Relaxed structures: R-3 CaSnO3(0001) on P63mc BeO(0001)A

1 cell of CaSnO3(0001) on 4 of BeO(0001)A, with [2-1-10] along [11-20]; the film is strained by −2.3% and −2.3% in the plane and +2.1% along its normal. The learned potential PET-MAD placed the film on the substrate, for up to three pairs of terminations. DFT then relaxed up to 6 Å on each side of the interface, with the rest of the substrate held and the rest of the film rigid, and the same atoms of each slab alone.

The interface (36 Be, 8 Ca, 60 O and 8 Sn atoms), relaxed in r2SCAN+rVV10:
112
Lattice="5.3774 0 0 -2.6887 4.657 0 0 0 53.76" pbc="T T F"
Be -1.344 2.332 7.373
O 4.033 0.873 7.939
O -0.081 3.062 7.939
O 2.77 3.061 7.938
O 1.344 0.78 8.095
Be 1.344 3.884 8.329
Be 0.093 1.503 8.592
Be 2.596 1.503 8.59
Be -1.345 3.991 8.59
O 1.343 3.883 10.079
O -0.001 1.554 10.204
O 2.688 1.554 10.203
O -1.346 3.882 10.202
Be 1.344 0.777 10.736
Be 4.032 0.769 10.701
Be 0.007 3.111 10.702
Be 2.68 3.111 10.702
O 1.344 0.776 12.352
O 4.033 0.776 12.352
O 0 3.105 12.352
O 2.689 3.105 12.352
Be 0 1.552 12.885
Be 2.689 1.552 12.885
Be -1.344 3.881 12.885
Be 1.344 3.881 12.885
O 0 1.552 14.535
O 2.689 1.552 14.535
O -1.344 3.881 14.535
O 1.344 3.881 14.535
Be 1.344 0.776 15.068
Be 4.033 0.776 15.068
Be 0 3.105 15.068
Be 2.689 3.105 15.068
O 1.344 0.776 16.718
O 4.033 0.776 16.718
O 0 3.105 16.718
O 2.689 3.105 16.718
Be 0 1.552 17.252
Be 2.689 1.552 17.252
Be -1.344 3.881 17.252
Be 1.344 3.881 17.252
O 0 1.552 18.902
O 2.689 1.552 18.902
O -1.344 3.881 18.902
O 1.344 3.881 18.902
Be 1.344 0.776 19.435
Be 4.033 0.776 19.435
Be 0 3.105 19.435
Be 2.689 3.105 19.435
O 1.344 0.776 21.085
O 4.033 0.776 21.085
O 0 3.105 21.085
O 2.689 3.105 21.085
Be 0 1.552 21.618
Be 2.689 1.552 21.618
Be -1.344 3.881 21.618
Be 1.344 3.881 21.618
O -0.004 1.538 23.257
O 2.678 1.562 23.257
O -1.33 3.884 23.257
O 1.344 3.881 23.263
Be 1.344 0.776 23.767
Be 4.009 0.766 23.814
Be 0.021 3.089 23.814
Be 2.692 3.13 23.814
O 3.965 0.847 25.433
O -0.027 3.009 25.433
O 2.784 3.128 25.433
O 1.345 0.776 25.452
Be -0.055 1.494 25.867
Be 2.666 1.629 25.867
Be -1.266 3.861 25.867
Ca 1.345 3.88 26.932
O -0.201 1.118 27.677
O 2.414 1.942 27.678
O -0.868 3.923 27.678
Sn -1.344 2.328 28.805
Sn 1.345 0.775 28.988
O 3.084 0.987 30.091
O 0.292 2.175 30.092
O -2.03 3.82 30.092
Ca 1.345 3.88 31.115
Ca 4.033 2.327 31.938
O 4.964 0.531 32.938
O 2.012 2.42 32.94
O -0.254 4.034 32.936
Sn 1.344 0.775 33.941
Sn 1.344 3.88 34.298
O 2.943 0.619 35.302
O 0.679 2.237 35.302
O -2.278 4.125 35.301
Ca 4.033 2.328 36.294
Ca 1.344 0.775 37.136
O 4.701 0.867 38.131
O 2.435 2.481 38.127
O -0.413 3.635 38.13
Sn 1.344 3.88 39.132
Sn 4.033 2.328 39.489
O 3.367 0.685 40.493
O 0.411 2.573 40.493
O 2.943 3.724 40.493
Ca 1.344 0.775 41.485
Ca 1.346 3.88 42.323
O -0.276 0.947 43.314
O 2.305 2.095 43.315
O -0.679 3.942 43.317
Sn -1.343 2.328 44.413
Sn 1.346 0.775 44.613
O 3.063 0.988 45.672
O 0.301 2.154 45.673
O -2.018 3.838 45.67
Ca 1.345 3.88 46.426

The strained slab of R-3 CaSnO3(0001) alone (8 Ca, 24 O and 8 Sn atoms), relaxed in r2SCAN+rVV10:
40
Lattice="5.3774 0 0 -2.6887 4.657 0 0 0 33.6" pbc="T T F"
Ca 1.346 3.879 7.127
O -0.295 0.959 7.832
O 2.326 2.103 7.832
O -0.683 3.918 7.831
Sn -1.343 2.326 8.9
Sn 1.346 0.774 9.092
O 3.077 0.999 10.188
O 0.286 2.16 10.189
O -2.014 3.82 10.189
Ca 1.346 3.879 11.198
Ca -1.343 2.326 12.034
O 4.965 0.53 13.023
O 2.013 2.419 13.024
O -0.253 4.033 13.021
Sn 1.345 0.774 14.026
Sn 1.345 3.879 14.383
O 2.944 0.618 15.387
O 0.679 2.236 15.386
O -2.277 4.124 15.386
Ca -1.344 2.327 16.378
Ca 1.345 0.774 17.221
O 4.702 0.866 18.216
O 2.436 2.48 18.212
O -0.412 3.634 18.215
Sn 1.345 3.879 19.217
Sn -1.344 2.327 19.574
O 3.368 0.684 20.578
O 0.412 2.572 20.577
O 2.944 3.723 20.578
Ca 1.345 0.774 21.57
Ca 1.347 3.879 22.407
O -0.275 0.946 23.399
O 2.306 2.094 23.4
O -0.678 3.941 23.401
Sn -1.342 2.327 24.498
Sn 1.347 0.774 24.698
O 3.064 0.987 25.756
O 0.302 2.153 25.758
O -2.018 3.837 25.754
Ca 1.346 3.879 26.511
